Relaxed structures from a DFT study of Te on As's site at the Ga core of the 30° Shockley partial in GaAs (F-43m)

They can include metastable forms and reference structures, such as a clean host or a free molecule. Learned potentials proposed many of the starting structures, and made any amorphous part.

The defect in the dipole's cell (As287Ga288Te, charge +1), relaxed in r2SCAN:
576
Lattice="21.4436 -19.6645 0.9696 20.3312 19.6645 -0.8532 0 0 16.0337" pbc="T T T"
As 12.494 9.406 -0.361
Ga 28.707 10.249 -0.304
As 17.193 6.132 -0.184
As 24.133 6.12 -0.157
Ga 19.511 6.942 -0.152
Ga 26.427 6.942 -0.224
As 19.485 9.395 -0.164
As 26.419 9.393 -0.212
Ga 14.829 10.213 -0.234
Ga 21.798 10.21 -0.159
As 14.856 12.673 -0.207
Ga 24.109 13.482 -0.151
Ga 17.26 3.682 -0.119
Ga 24.21 3.667 -0.102
As 21.802 12.664 -0.122
Ga 17.186 13.486 -0.132
As 24.136 15.935 -0.075
Ga 22.023 0.397 0.044
As 17.252 15.942 -0.047
Ga 19.582 16.778 -0.02
As 12.97 -0.456 0.141
Ga 15.216 0.414 0.052
Ga 26.861 -2.865 0.237
Ga 12.989 -2.915 0.286
As 29.296 -6.939 0.401
As 31.645 -3.591 0.394
Ga 10.73 -6.299 0.467
Ga 31.624 -6.073 0.495
As 10.758 -3.892 0.476
As 8.388 -6.99 0.592
Ga 6.098 -2.896 0.721
Ga 34.003 -2.822 0.859
As 6.14 -0.424 0.86
Ga 3.902 0.444 0.967
As 41.227 -0.424 1.099
Ga 38.938 0.41 1.159
As 4.221 2.886 1.204
As 34.174 -0.379 1.279
Ga 6.583 3.688 1.267
As 6.638 6.144 1.369
Ga 34.508 3.731 1.507
As 34.566 6.179 1.495
Ga 29.804 7.063 1.495
As 32.208 2.961 1.644
Ga 8.983 6.929 1.557
Ga 11.329 10.251 1.617
As 11.428 2.809 1.682
As 13.689 6.13 1.721
As 29.884 9.475 1.684
As 9.583 -0.621 1.765
Ga 13.743 3.675 1.797
Ga 27.67 3.665 1.833
As 27.583 6.127 1.779
Ga 16.016 6.945 1.805
As 15.999 9.401 1.784
As 22.955 9.391 1.842
Ga 18.323 10.214 1.838
Ga 25.259 10.209 1.798
As 25.259 12.658 1.835
As 18.432 2.856 1.91
As 25.375 2.851 1.907
Ga 20.743 3.671 1.919
As 20.674 6.123 1.861
Ga 22.982 6.939 1.851
As 18.338 12.669 1.875
Ga 20.656 13.489 1.893
As 23.216 -0.423 2.046
As 30.04 -0.421 1.953
Ga 25.516 0.395 2.006
As 20.709 15.944 1.977
Ga 23.023 16.776 1.958
As 16.278 -0.414 2.113
Ga 11.767 0.396 2.075
Ga 18.576 0.408 2.068
As 18.736 -16.79 2.207
Ga 21.048 -15.957 2.175
As 21.113 -13.502 2.25
As 21.044 -3.685 2.189
Ga 16.412 -2.865 2.216
Ga 23.356 -2.874 2.191
Ga 16.538 -12.663 2.298
Ga 23.433 -12.683 2.261
As 16.512 -10.215 2.331
As 23.453 -10.228 2.288
Ga 18.823 -9.4 2.288
Ga 25.778 -9.416 2.332
As 25.769 -6.96 2.306
As 18.794 -6.95 2.272
Ga 14.161 -6.152 2.349
Ga 21.107 -6.137 2.256
As 14.118 -3.701 2.306
As 28.051 -3.685 2.285
Ga 30.373 -2.836 2.321
Ga 11.886 -9.432 2.449
Ga 28.094 -6.142 2.378
Ga 9.556 -3.008 2.408
Ga 32.178 0.619 2.372
As 30.45 -10.26 2.484
As 11.863 -6.993 2.494
As 32.794 -6.938 2.535
Ga 7.228 -6.194 2.615
As 7.25 -3.752 2.67
Ga 7.494 0.416 2.747
Ga 35.136 -6.157 2.757
As 35.194 -3.699 2.842
Ga 37.549 -2.895 2.937
As 2.833 -0.424 2.976
Ga 0.55 0.421 3.037
As 37.797 -0.44 3.147
Ga 35.515 0.352 3.244
As 7.797 2.828 3.26
As 35.63 2.846 3.459
Ga 33.602 7.06 3.546
Ga 10.171 3.587 3.608
As 10.164 6.071 3.594
As 12.494 9.404 3.649
Ga 31.083 3.635 3.689
Te 31.052 6.274 3.69
Ga 12.493 6.93 3.699
Ga 28.714 10.233 3.72
As 28.8 2.828 3.841
As 14.927 2.854 3.845
As 17.187 6.125 3.826
Ga 26.445 6.965 3.799
As 19.487 9.394 3.844
As 26.417 9.408 3.799
Ga 14.826 10.218 3.777
As 14.847 12.68 3.806
As 21.915 2.853 3.933
Ga 17.252 3.671 3.894
Ga 24.215 3.669 3.907
As 24.151 6.124 3.853
Ga 19.507 6.939 3.858
Ga 21.801 10.213 3.851
As 21.814 12.668 3.885
Ga 17.178 13.487 3.882
Ga 24.125 13.49 3.857
As 24.18 15.948 3.93
Ga 28.899 0.342 3.979
Ga 22.061 0.401 4.042
As 17.234 15.943 3.975
Ga 19.561 16.775 3.995
As 19.767 -0.416 4.063
As 26.614 -0.438 4.056
Ga 15.057 0.41 4.087
As 22.187 -16.783 4.173
Ga 17.592 -15.964 4.23
Ga 24.516 -15.952 4.185
As 17.582 -3.684 4.217
As 24.527 -3.699 4.22
Ga 19.884 -2.866 4.185
As 12.733 -0.436 4.198
As 17.65 -13.505 4.297
As 24.587 -13.498 4.268
Ga 19.962 -12.681 4.263
Ga 26.92 -12.685 4.332
As 19.971 -10.225 4.291
Ga 15.378 -9.387 4.349
Ga 22.288 -9.411 4.289
As 22.267 -6.958 4.27
As 15.337 -6.947 4.34
Ga 24.588 -6.151 4.295
Ga 17.643 -6.132 4.279
Ga 12.942 -2.883 4.299
Ga 26.845 -2.881 4.254
As 13.066 -10.199 4.435
As 26.953 -10.225 4.351
As 29.299 -6.937 4.409
As 31.661 -3.59 4.4
Ga 29.287 -9.41 4.46
Ga 10.671 -6.139 4.487
Ga 31.63 -6.074 4.501
As 10.638 -3.662 4.5
As 8.382 -6.987 4.604
Ga 6.167 -2.899 4.722
As 6.416 -0.437 4.817
Ga 34.043 -2.859 4.853
Ga 4.09 0.418 4.939
Ga 32.261 0.616 4.865
As 41.155 -0.425 5.13
Ga 38.868 0.413 5.204
As 4.25 2.873 5.202
As 34.39 -0.445 5.275
Ga 6.598 3.677 5.26
As 6.649 6.138 5.365
Ga 34.529 3.74 5.478
As 34.57 6.185 5.571
Ga 8.988 6.929 5.558
Ga 11.329 10.254 5.625
As 11.386 2.785 5.713
As 32.251 2.943 5.671
As 13.677 6.113 5.734
As 29.879 9.486 5.73
Ga 13.723 3.65 5.815
Ga 27.662 3.667 5.846
As 27.563 6.128 5.814
Ga 16.007 6.935 5.813
As 15.996 9.394 5.79
Ga 18.322 10.208 5.845
Ga 25.256 10.205 5.821
As 30.238 -0.364 5.946
As 25.367 2.85 5.92
As 18.437 2.857 5.915
Ga 20.747 3.67 5.927
As 20.677 6.122 5.868
Ga 22.985 6.937 5.858
Ga 29.785 7.078 5.906
As 22.953 9.388 5.851
As 18.341 12.664 5.879
As 25.253 12.651 5.851
Ga 20.659 13.487 5.897
Ga 18.594 0.408 6.041
Ga 25.478 0.393 6.049
As 20.716 15.943 5.975
Ga 23.031 16.782 5.952
As 16.303 -0.42 6.06
As 23.19 -0.427 6.075
As 18.721 -16.787 6.222
Ga 21.038 -15.955 6.188
As 21.04 -3.687 6.205
Ga 16.414 -2.871 6.21
Ga 23.352 -2.877 6.205
As 21.108 -13.5 6.261
Ga 16.541 -12.661 6.328
Ga 23.428 -12.676 6.271
As 16.513 -10.213 6.348
As 23.454 -10.221 6.297
Ga 18.824 -9.4 6.302
Ga 25.781 -9.409 6.343
As 25.777 -6.951 6.315
As 18.792 -6.949 6.288
Ga 14.166 -6.156 6.347
Ga 21.104 -6.139 6.27
As 14.12 -3.706 6.285
As 28.074 -3.666 6.289
Ga 30.401 -2.799 6.32
Ga 11.626 0.385 6.271
As 11.866 -6.999 6.437
Ga 28.106 -6.128 6.385
As 30.452 -10.26 6.49
Ga 11.886 -9.436 6.456
As 32.79 -6.935 6.547
Ga 7.221 -6.207 6.635
Ga 9.523 -3.007 6.625
As 7.224 -3.77 6.715
Ga 35.13 -6.152 6.777
As 35.176 -3.693 6.88
As 2.872 -0.416 6.914
Ga 7.35 0.436 6.947
Ga 37.526 -2.881 6.958
Ga 0.582 0.421 6.993
As 37.708 -0.42 7.203
As 9.516 -0.614 7.254
Ga 35.414 0.439 7.337
As 7.759 2.854 7.288
As 35.607 2.9 7.482
Ga 10.149 3.604 7.631
As 10.155 6.082 7.605
Ga 33.379 7.013 7.577
Ga 31.073 3.714 7.688
As 31.081 6.173 7.722
Ga 12.489 6.933 7.708
As 12.494 9.406 7.656
As 28.807 2.875 7.848
As 17.193 6.132 7.833
Ga 26.423 6.942 7.836
As 26.416 9.393 7.813
Ga 14.829 10.214 7.783
Ga 28.704 10.251 7.754
As 14.856 12.674 7.811
Ga 28.997 0.426 7.915
As 21.909 2.848 7.945
As 14.948 2.852 7.851
Ga 17.26 3.682 7.898
Ga 24.211 3.666 7.922
As 24.13 6.119 7.871
Ga 19.511 6.942 7.866
As 19.485 9.395 7.853
Ga 21.798 10.21 7.861
As 21.802 12.663 7.895
Ga 17.186 13.487 7.885
Ga 24.109 13.482 7.869
As 24.136 15.934 7.942
As 26.697 -0.416 8.033
As 17.251 15.943 7.971
Ga 19.581 16.778 7.997
As 19.723 -0.417 8.082
Ga 15.216 0.415 8.07
Ga 22.023 0.396 8.063
As 22.195 -16.784 8.173
Ga 17.588 -15.96 8.248
Ga 24.524 -15.955 8.182
As 17.562 -3.684 8.228
As 24.541 -3.687 8.226
Ga 19.868 -2.867 8.195
As 12.97 -0.455 8.158
As 17.656 -13.502 8.319
As 24.591 -13.5 8.268
Ga 19.965 -12.679 8.278
Ga 26.925 -12.695 8.334
As 19.975 -10.224 8.302
Ga 22.292 -9.407 8.3
As 22.275 -6.953 8.279
Ga 17.625 -6.136 8.29
Ga 24.595 -6.142 8.302
Ga 12.989 -2.915 8.304
Ga 26.861 -2.865 8.254
As 26.954 -10.232 8.357
Ga 15.35 -9.404 8.362
As 15.316 -6.955 8.352
As 29.295 -6.939 8.419
As 31.643 -3.589 8.412
As 13.035 -10.21 8.455
Ga 29.286 -9.413 8.467
Ga 10.729 -6.299 8.489
Ga 31.624 -6.072 8.512
As 10.758 -3.893 8.493
As 8.387 -6.988 8.62
Ga 6.097 -2.897 8.737
Ga 33.999 -2.812 8.877
As 6.14 -0.425 8.876
Ga 3.902 0.444 8.984
As 41.225 -0.423 9.116
Ga 38.936 0.41 9.178
As 4.222 2.885 9.221
As 34.163 -0.368 9.296
Ga 6.583 3.688 9.284
As 6.639 6.144 9.385
Ga 34.492 3.747 9.522
As 34.533 6.19 9.552
Ga 8.984 6.929 9.574
Ga 11.329 10.252 9.634
As 11.428 2.809 9.699
As 32.193 2.993 9.696
As 13.688 6.13 9.737
Ga 29.896 7.004 9.716
As 29.888 9.442 9.716
As 9.583 -0.62 9.78
Ga 13.743 3.675 9.814
As 27.614 6.134 9.812
Ga 16.015 6.946 9.821
As 15.999 9.401 9.801
Ga 25.259 10.208 9.826
As 18.431 2.855 9.927
As 25.377 2.852 9.928
Ga 20.741 3.67 9.937
Ga 27.67 3.677 9.874
As 20.67 6.122 9.88
Ga 22.977 6.939 9.876
As 22.954 9.391 9.861
Ga 18.322 10.214 9.855
As 18.338 12.67 9.891
As 25.258 12.658 9.854
Ga 20.656 13.489 9.91
As 30.044 -0.413 9.972
Ga 25.517 0.398 10.026
As 20.708 15.944 9.994
Ga 23.023 16.777 9.975
As 16.277 -0.415 10.13
As 23.218 -0.423 10.064
Ga 11.767 0.397 10.092
Ga 18.575 0.408 10.086
As 18.734 -16.79 10.227
Ga 21.047 -15.957 10.193
As 21.044 -3.686 10.207
Ga 16.411 -2.867 10.233
Ga 23.357 -2.873 10.209
As 21.115 -13.502 10.27
Ga 16.507 -12.664 10.33
Ga 23.434 -12.683 10.279
As 23.454 -10.227 10.306
Ga 18.819 -9.402 10.307
Ga 25.779 -9.415 10.349
As 18.792 -6.951 10.29
As 25.769 -6.958 10.323
Ga 21.105 -6.138 10.274
As 14.118 -3.702 10.323
As 28.052 -3.682 10.302
Ga 30.373 -2.828 10.338
As 16.508 -10.216 10.352
Ga 14.159 -6.154 10.369
Ga 28.095 -6.138 10.395
Ga 9.555 -3.007 10.425
Ga 32.17 0.649 10.393
As 30.451 -10.259 10.501
Ga 11.873 -9.432 10.49
As 11.862 -6.993 10.514
As 32.794 -6.936 10.552
Ga 7.226 -6.189 10.638
As 7.248 -3.748 10.689
Ga 35.135 -6.152 10.773
Ga 7.494 0.417 10.763
As 35.191 -3.694 10.859
Ga 37.546 -2.891 10.953
As 2.833 -0.424 10.993
Ga 0.549 0.421 11.053
As 37.791 -0.437 11.163
Ga 35.509 0.363 11.261
As 7.797 2.829 11.276
As 35.618 2.855 11.476
Ga 10.171 3.587 11.625
As 10.165 6.071 11.611
Ga 33.382 6.995 11.575
Ga 31.078 3.843 11.707
As 31.055 6.259 11.699
Ga 12.493 6.931 11.716
As 12.494 9.405 11.666
Ga 28.727 10.233 11.738
As 17.185 6.124 11.842
Ga 26.452 6.952 11.818
As 26.426 9.403 11.816
Ga 14.825 10.219 11.793
As 14.846 12.682 11.822
As 14.926 2.853 11.862
As 28.839 2.857 11.859
Ga 17.251 3.671 11.911
Ga 24.212 3.67 11.925
As 24.151 6.124 11.871
Ga 19.503 6.94 11.875
As 19.485 9.394 11.861
Ga 21.799 10.213 11.868
As 21.813 12.669 11.902
Ga 17.177 13.488 11.898
Ga 24.124 13.492 11.875
As 24.179 15.95 11.947
Ga 28.91 0.374 11.996
As 21.913 2.851 11.95
As 17.234 15.944 11.99
Ga 19.561 16.775 12.011
As 19.767 -0.419 12.08
As 26.626 -0.426 12.073
Ga 15.057 0.41 12.103
Ga 22.06 0.401 12.059
As 22.187 -16.783 12.19
Ga 17.581 -15.963 12.247
Ga 24.516 -15.952 12.201
As 17.579 -3.689 12.234
As 24.531 -3.694 12.237
Ga 19.881 -2.869 12.202
As 12.733 -0.435 12.215
As 17.645 -13.504 12.314
As 24.59 -13.497 12.285
Ga 19.957 -12.681 12.28
Ga 26.921 -12.685 12.349
As 19.97 -10.226 12.308
Ga 22.288 -9.41 12.306
As 22.268 -6.956 12.287
Ga 17.635 -6.139 12.296
Ga 24.589 -6.147 12.312
Ga 12.941 -2.882 12.316
Ga 26.849 -2.871 12.271
As 26.953 -10.224 12.368
Ga 15.354 -9.406 12.367
As 15.33 -6.961 12.357
As 29.3 -6.935 12.425
As 31.66 -3.587 12.416
As 13.052 -10.236 12.454
Ga 29.287 -9.409 12.477
Ga 10.668 -6.135 12.504
Ga 31.63 -6.071 12.517
As 10.637 -3.659 12.517
As 8.381 -6.986 12.622
Ga 6.165 -2.894 12.739
As 6.415 -0.434 12.834
Ga 34.04 -2.851 12.87
Ga 32.255 0.643 12.877
Ga 4.089 0.419 12.955
As 41.153 -0.425 13.146
Ga 38.867 0.413 13.219
As 4.25 2.874 13.219
As 34.379 -0.435 13.291
Ga 6.598 3.678 13.277
As 6.649 6.138 13.382
Ga 34.513 3.751 13.499
As 34.541 6.193 13.555
Ga 8.989 6.929 13.575
Ga 11.329 10.254 13.642
As 11.385 2.786 13.731
As 32.23 2.972 13.651
Ga 29.891 7.012 13.706
As 29.887 9.448 13.729
Ga 13.723 3.65 13.832
Ga 27.661 3.682 13.839
As 13.676 6.113 13.751
As 27.61 6.139 13.813
Ga 16.006 6.936 13.83
As 15.996 9.394 13.807
Ga 25.259 10.204 13.828
As 18.436 2.856 13.932
As 25.37 2.853 13.934
Ga 20.745 3.67 13.942
As 20.673 6.122 13.883
Ga 22.98 6.937 13.87
As 22.953 9.389 13.867
Ga 18.321 10.208 13.862
As 18.341 12.664 13.895
As 25.253 12.652 13.866
Ga 20.659 13.488 13.913
As 30.243 -0.357 13.962
As 20.716 15.944 13.991
Ga 23.031 16.783 13.968
As 16.302 -0.421 14.076
As 23.192 -0.425 14.092
Ga 18.593 0.407 14.057
Ga 25.481 0.398 14.063
As 18.719 -16.787 14.236
Ga 21.037 -15.955 14.204
As 21.041 -3.687 14.221
Ga 16.413 -2.872 14.226
Ga 23.352 -2.875 14.221
As 21.11 -13.5 14.274
Ga 16.513 -12.662 14.332
Ga 23.429 -12.675 14.286
As 23.455 -10.22 14.313
Ga 18.82 -9.401 14.317
As 18.791 -6.95 14.304
As 25.778 -6.949 14.331
Ga 21.103 -6.139 14.286
As 14.12 -3.707 14.301
As 28.076 -3.662 14.306
Ga 30.402 -2.792 14.336
Ga 11.626 0.386 14.288
As 16.51 -10.214 14.361
Ga 25.781 -9.407 14.36
Ga 14.164 -6.158 14.361
Ga 28.107 -6.125 14.401
As 30.452 -10.26 14.507
Ga 11.873 -9.435 14.451
As 11.865 -6.998 14.452
As 32.791 -6.935 14.562
Ga 7.22 -6.202 14.647
Ga 9.522 -3.005 14.642
As 7.223 -3.766 14.731
Ga 35.13 -6.152 14.793
As 35.177 -3.693 14.893
As 2.872 -0.415 14.931
Ga 37.527 -2.881 14.974
Ga 0.582 0.421 15.008
Ga 7.35 0.437 14.964
As 37.708 -0.42 15.219
As 9.516 -0.613 15.273
Ga 35.414 0.438 15.347
As 7.759 2.855 15.305
As 35.606 2.898 15.492
Ga 10.149 3.604 15.648
As 10.155 6.082 15.622
Ga 33.38 7.013 15.568
Ga 31.074 3.712 15.68
As 31.081 6.171 15.656
Ga 12.488 6.933 15.725
As 28.807 2.875 15.848
Ga 28.998 0.426 15.927
As 14.948 2.852 15.868
As 26.698 -0.415 16.049
As 21.908 2.849 15.961
As 19.723 -0.417 16.098
As 22.195 -16.783 16.188
Ga 24.524 -15.954 16.199
As 17.562 -3.684 16.244
As 24.542 -3.687 16.243
Ga 19.868 -2.867 16.211
Ga 17.588 -15.96 16.262
As 17.657 -13.502 16.315
As 24.591 -13.5 16.284
Ga 19.966 -12.679 16.287
As 19.976 -10.224 16.316
Ga 22.292 -9.407 16.315
As 22.275 -6.953 16.295
Ga 17.625 -6.136 16.305
Ga 24.596 -6.141 16.318
Ga 26.926 -12.695 16.35
As 26.954 -10.232 16.374
Ga 15.351 -9.403 16.373
As 15.316 -6.955 16.367
As 13.036 -10.211 16.453
Ga 29.286 -9.413 16.484
